Relaxed surfaces of Ti2N (I41/amd)

Miller indices refer to the conventional cell with roughly a = 4.1 Å, c = 8.8 Å. A slab's termination, or an adsorbate's site, needn't be the most stable one. Unless it was free, the lattice is the bulk crystal's, which may come from another functional.

A (100) slab with Cl added as an adsorbate (ClN20Ti40), relaxed in RPBE with the first 36 atoms held:
61
Lattice="8.347 0 0 0 8.9419 0 0 0 23.047" pbc="T T F"
N 3.13 1.128 5.983
N 7.304 1.128 5.983
N 1.043 7.814 5.983
N 5.217 7.814 5.983
Ti 1.043 0.91 6.222
Ti 5.217 0.91 6.222
Ti 3.13 3.179 6.186
Ti 7.304 3.179 6.186
Ti 1.043 5.763 6.186
Ti 5.217 5.763 6.186
Ti 3.13 8.032 6.222
Ti 7.304 8.032 6.222
Ti 3.13 1.257 8.19
Ti 7.304 1.257 8.19
N 3.13 3.34 8.205
N 7.304 3.34 8.205
Ti 1.043 3.516 8.163
Ti 5.217 3.516 8.163
Ti 3.13 5.426 8.163
Ti 7.304 5.426 8.163
N 1.043 5.602 8.205
N 5.217 5.602 8.205
Ti 1.043 7.685 8.19
Ti 5.217 7.685 8.19
Ti 1.043 0.95 10.274
Ti 5.217 0.95 10.274
N 3.13 1.116 10.274
N 7.304 1.116 10.274
Ti 3.13 3.171 10.274
Ti 7.304 3.171 10.274
Ti 1.043 5.77 10.274
Ti 5.217 5.77 10.274
N 1.043 7.826 10.274
N 5.217 7.826 10.274
Ti 3.13 7.992 10.274
Ti 7.304 7.992 10.274
Ti 3.142 1.267 12.344
Ti 7.286 1.253 12.349
N 7.304 3.341 12.34
N 5.216 5.601 12.34
Ti 1.031 7.675 12.344
Ti 5.234 7.689 12.349
N 3.134 3.34 12.366
Ti 1.048 3.516 12.375
Ti 5.213 3.517 12.413
Ti 3.126 5.425 12.375
Ti 7.308 5.425 12.413
N 1.039 5.602 12.366
Ti 1.043 0.898 14.269
Ti 5.214 0.915 14.327
Ti 7.315 3.157 14.344
Ti 5.206 5.785 14.344
Ti 3.131 8.044 14.269
Ti 7.306 8.027 14.327
Ti 3.018 3.19 14.419
Ti 1.156 5.752 14.419
N 3.118 1.134 14.529
N 1.056 7.808 14.529
N 7.309 1.12 14.552
N 5.212 7.822 14.552
Cl 2.087 4.471 16.369

A (001) slab with Cl added as an adsorbate (ClN16Ti32), relaxed in RPBE with the first 24 atoms held:
49
Lattice="8.347 0 0 0 8.347 0 0 0 21.7524" pbc="T T F"
N 0 3.13 6.147
N 4.174 3.13 6.147
N 0 7.304 6.147
N 4.174 7.304 6.147
Ti 0 1.043 6.355
Ti 4.174 1.043 6.355
Ti 0 5.217 6.355
Ti 4.174 5.217 6.355
Ti 2.087 3.13 6.502
Ti 6.26 3.13 6.502
Ti 2.087 7.304 6.502
Ti 6.26 7.304 6.502
Ti 0 3.13 8.376
Ti 4.174 3.13 8.376
Ti 0 7.304 8.376
Ti 4.174 7.304 8.376
N 2.087 3.13 8.547
N 6.26 3.13 8.547
N 2.087 7.304 8.547
N 6.26 7.304 8.547
Ti 2.087 1.043 8.633
Ti 6.26 1.043 8.633
Ti 2.087 5.217 8.633
Ti 6.26 5.217 8.633
Ti 2.087 3.13 10.607
Ti 6.26 3.13 10.62
Ti 2.087 7.304 10.617
Ti 6.26 7.304 10.613
N 2.087 1.042 10.718
N 6.26 1.044 10.703
N 2.087 5.218 10.718
N 6.26 5.217 10.703
Ti 0.004 1.056 10.88
Ti 4.17 1.056 10.88
Ti 0.004 5.204 10.88
Ti 4.17 5.204 10.88
Ti 6.26 1.045 12.741
Ti 6.26 5.215 12.741
Ti 2.087 1.074 12.772
Ti 2.087 5.186 12.772
Ti 4.184 3.13 12.943
Ti 8.337 3.13 12.943
Ti 0.024 7.304 12.889
Ti 4.149 7.304 12.889
N 4.201 1.021 13.092
N 8.32 1.021 13.092
N 4.201 5.239 13.092
N 8.32 5.239 13.092
Cl 2.087 3.13 14.59

A (100) slab with CO added as an adsorbate (CN20OTi40), relaxed in RPBE with the first 36 atoms held:
62
Lattice="8.347 0 0 0 8.9419 0 0 0 23.047" pbc="T T F"
N 3.13 1.128 5.983
N 7.304 1.128 5.983
N 1.043 7.814 5.983
N 5.217 7.814 5.983
Ti 1.043 0.91 6.222
Ti 5.217 0.91 6.222
Ti 3.13 3.179 6.186
Ti 7.304 3.179 6.186
Ti 1.043 5.763 6.186
Ti 5.217 5.763 6.186
Ti 3.13 8.032 6.222
Ti 7.304 8.032 6.222
Ti 3.13 1.257 8.19
Ti 7.304 1.257 8.19
N 3.13 3.34 8.205
N 7.304 3.34 8.205
Ti 1.043 3.516 8.163
Ti 5.217 3.516 8.163
Ti 3.13 5.426 8.163
Ti 7.304 5.426 8.163
N 1.043 5.602 8.205
N 5.217 5.602 8.205
Ti 1.043 7.685 8.19
Ti 5.217 7.685 8.19
Ti 1.043 0.95 10.274
Ti 5.217 0.95 10.274
N 3.13 1.116 10.274
N 7.304 1.116 10.274
Ti 3.13 3.171 10.274
Ti 7.304 3.171 10.274
Ti 1.043 5.77 10.274
Ti 5.217 5.77 10.274
N 1.043 7.826 10.274
N 5.217 7.826 10.274
Ti 3.13 7.992 10.274
Ti 7.304 7.992 10.274
Ti 7.293 1.26 12.347
N 7.312 3.347 12.341
Ti 1.044 7.679 12.343
Ti 5.215 7.686 12.346
Ti 3.134 1.261 12.357
N 3.144 3.344 12.375
Ti 1.048 3.504 12.365
Ti 5.231 3.507 12.389
Ti 7.309 5.429 12.393
N 1.039 5.6 12.361
N 5.22 5.593 12.356
Ti 3.131 5.425 12.463
Ti 1.072 0.901 14.275
Ti 5.19 0.916 14.325
Ti 7.314 8.049 14.305
Ti 7.302 3.141 14.35
Ti 3.018 3.252 14.439
Ti 1.116 5.779 14.422
Ti 5.244 5.812 14.398
Ti 3.149 7.921 14.364
N 7.31 1.126 14.544
N 1.028 7.817 14.529
N 5.263 7.839 14.545
N 3.127 1.126 14.558
C 3.186 5.625 14.692
O 2.479 4.778 15.65

A (001) slab with CO added as an adsorbate (CN16OTi32), relaxed in RPBE with the first 24 atoms held:
50
Lattice="8.347 0 0 0 8.347 0 0 0 21.7524" pbc="T T F"
N 0 3.13 6.147
N 4.174 3.13 6.147
N 0 7.304 6.147
N 4.174 7.304 6.147
Ti 0 1.043 6.355
Ti 4.174 1.043 6.355
Ti 0 5.217 6.355
Ti 4.174 5.217 6.355
Ti 2.087 3.13 6.502
Ti 6.26 3.13 6.502
Ti 2.087 7.304 6.502
Ti 6.26 7.304 6.502
Ti 0 3.13 8.376
Ti 4.174 3.13 8.376
Ti 0 7.304 8.376
Ti 4.174 7.304 8.376
N 2.087 3.13 8.547
N 6.26 3.13 8.547
N 2.087 7.304 8.547
N 6.26 7.304 8.547
Ti 2.087 1.043 8.633
Ti 6.26 1.043 8.633
Ti 2.087 5.217 8.633
Ti 6.26 5.217 8.633
Ti 2.11 3.128 10.612
Ti 6.244 3.127 10.597
Ti 6.284 7.299 10.603
N 2.081 1.044 10.717
N 6.268 1.037 10.702
N 2.091 5.212 10.744
N 6.269 5.214 10.696
Ti 2.053 7.301 10.664
Ti 4.178 1.034 10.858
Ti 8.344 1.095 10.86
Ti 0.005 5.191 10.866
Ti 4.18 5.207 10.852
Ti 6.256 1.083 12.732
Ti 6.25 5.201 12.722
Ti 2.109 1.071 12.771
Ti 2.094 5.245 12.82
Ti 8.343 3.101 12.909
Ti 4.184 3.152 12.898
Ti 4.184 7.332 12.895
N 8.26 5.101 13.01
Ti 0.045 7.296 13.016
N 4.214 1.107 13.069
N 8.317 1.057 13.083
N 4.203 5.203 13.082
C 2.157 7.364 13.161
O 1.535 6.71 14.247

A (100) slab with O added as an adsorbate (N20OTi40), relaxed in RPBE with the first 36 atoms held:
61
Lattice="8.347 0 0 0 8.9419 0 0 0 23.047" pbc="T T F"
N 3.13 1.128 5.983
N 7.304 1.128 5.983
N 1.043 7.814 5.983
N 5.217 7.814 5.983
Ti 1.043 0.91 6.222
Ti 5.217 0.91 6.222
Ti 3.13 3.179 6.186
Ti 7.304 3.179 6.186
Ti 1.043 5.763 6.186
Ti 5.217 5.763 6.186
Ti 3.13 8.032 6.222
Ti 7.304 8.032 6.222
Ti 3.13 1.257 8.19
Ti 7.304 1.257 8.19
N 3.13 3.34 8.205
N 7.304 3.34 8.205
Ti 1.043 3.516 8.163
Ti 5.217 3.516 8.163
Ti 3.13 5.426 8.163
Ti 7.304 5.426 8.163
N 1.043 5.602 8.205
N 5.217 5.602 8.205
Ti 1.043 7.685 8.19
Ti 5.217 7.685 8.19
Ti 1.043 0.95 10.274
Ti 5.217 0.95 10.274
N 3.13 1.116 10.274
N 7.304 1.116 10.274
Ti 3.13 3.171 10.274
Ti 7.304 3.171 10.274
Ti 1.043 5.77 10.274
Ti 5.217 5.77 10.274
N 1.043 7.826 10.274
N 5.217 7.826 10.274
Ti 3.13 7.992 10.274
Ti 7.304 7.992 10.274
N 3.13 3.348 12.346
N 7.304 3.347 12.35
N 1.04 5.596 12.339
N 5.221 5.596 12.339
Ti 3.13 1.261 12.359
Ti 7.304 1.26 12.358
Ti 1.031 3.496 12.356
Ti 5.23 3.496 12.356
Ti 3.13 5.43 12.424
Ti 7.304 5.43 12.387
Ti 1.036 7.69 12.354
Ti 5.224 7.69 12.354
Ti 1.053 0.909 14.321
Ti 5.207 0.909 14.321
Ti 3.13 8.003 14.345
Ti 7.304 8.033 14.33
Ti 3.13 3.187 14.36
Ti 7.304 3.176 14.375
Ti 1.114 5.778 14.351
Ti 5.146 5.778 14.351
N 3.13 1.123 14.566
N 7.304 1.13 14.561
O 3.13 5.485 14.626
N 1.033 7.817 14.565
N 5.227 7.817 14.565

A (100) slab with O added as an adsorbate (N20OTi40), relaxed in RPBE with the first 36 atoms held:
61
Lattice="8.347 0 0 0 8.9419 0 0 0 23.047" pbc="T T F"
N 3.13 1.128 5.983
N 7.304 1.128 5.983
N 1.043 7.814 5.983
N 5.217 7.814 5.983
Ti 1.043 0.91 6.222
Ti 5.217 0.91 6.222
Ti 3.13 3.179 6.186
Ti 7.304 3.179 6.186
Ti 1.043 5.763 6.186
Ti 5.217 5.763 6.186
Ti 3.13 8.032 6.222
Ti 7.304 8.032 6.222
Ti 3.13 1.257 8.19
Ti 7.304 1.257 8.19
N 3.13 3.34 8.205
N 7.304 3.34 8.205
Ti 1.043 3.516 8.163
Ti 5.217 3.516 8.163
Ti 3.13 5.426 8.163
Ti 7.304 5.426 8.163
N 1.043 5.602 8.205
N 5.217 5.602 8.205
Ti 1.043 7.685 8.19
Ti 5.217 7.685 8.19
Ti 1.043 0.95 10.274
Ti 5.217 0.95 10.274
N 3.13 1.116 10.274
N 7.304 1.116 10.274
Ti 3.13 3.171 10.274
Ti 7.304 3.171 10.274
Ti 1.043 5.77 10.274
Ti 5.217 5.77 10.274
N 1.043 7.826 10.274
N 5.217 7.826 10.274
Ti 3.13 7.992 10.274
Ti 7.304 7.992 10.274
Ti 1.043 3.493 12.206
N 1.043 5.587 12.329
Ti 1.043 7.643 12.333
Ti 3.183 1.284 12.353
Ti 7.251 1.284 12.353
N 3.132 3.336 12.39
N 7.301 3.336 12.39
Ti 3.127 5.414 12.393
Ti 7.307 5.414 12.393
N 5.217 5.587 12.366
Ti 5.217 7.676 12.361
Ti 5.217 3.524 12.467
Ti 1.043 0.843 14.174
Ti 3.13 8.022 14.296
Ti 7.303 8.022 14.296
Ti 5.217 0.928 14.396
Ti 2.662 3.197 14.445
Ti 7.771 3.197 14.445
Ti 1.043 5.712 14.38
Ti 5.217 5.812 14.38
N 3.092 1.131 14.51
N 7.342 1.131 14.51
N 1.043 7.786 14.507
N 5.217 7.844 14.584
O 1.043 4.031 15.398

A (001) slab with O added as an adsorbate (N16OTi32), relaxed in RPBE with the first 24 atoms held:
49
Lattice="8.347 0 0 0 8.347 0 0 0 21.7524" pbc="T T F"
N 0 3.13 6.147
N 4.174 3.13 6.147
N 0 7.304 6.147
N 4.174 7.304 6.147
Ti 0 1.043 6.355
Ti 4.174 1.043 6.355
Ti 0 5.217 6.355
Ti 4.174 5.217 6.355
Ti 2.087 3.13 6.502
Ti 6.26 3.13 6.502
Ti 2.087 7.304 6.502
Ti 6.26 7.304 6.502
Ti 0 3.13 8.376
Ti 4.174 3.13 8.376
Ti 0 7.304 8.376
Ti 4.174 7.304 8.376
N 2.087 3.13 8.547
N 6.26 3.13 8.547
N 2.087 7.304 8.547
N 6.26 7.304 8.547
Ti 2.087 1.043 8.633
Ti 6.26 1.043 8.633
Ti 2.087 5.217 8.633
Ti 6.26 5.217 8.633
Ti 2.087 3.13 10.607
Ti 6.26 3.129 10.61
Ti 2.087 7.303 10.62
Ti 6.26 7.303 10.61
N 2.087 1.044 10.714
N 6.26 1.045 10.707
N 2.087 5.215 10.714
N 6.26 5.214 10.707
Ti 4.176 1.031 10.867
Ti 8.345 1.031 10.867
Ti 4.176 5.228 10.867
Ti 8.345 5.228 10.867
Ti 6.26 1.058 12.747
Ti 6.26 5.2 12.747
Ti 2.086 1.055 12.764
Ti 2.086 5.203 12.764
Ti 0.055 3.129 12.902
Ti 4.117 3.129 12.902
Ti 0.018 7.303 12.905
Ti 4.155 7.303 12.906
N 4.19 1.022 13.087
N 8.33 1.022 13.087
O 2.086 3.129 13.118
N 4.19 5.237 13.088
N 8.33 5.237 13.087
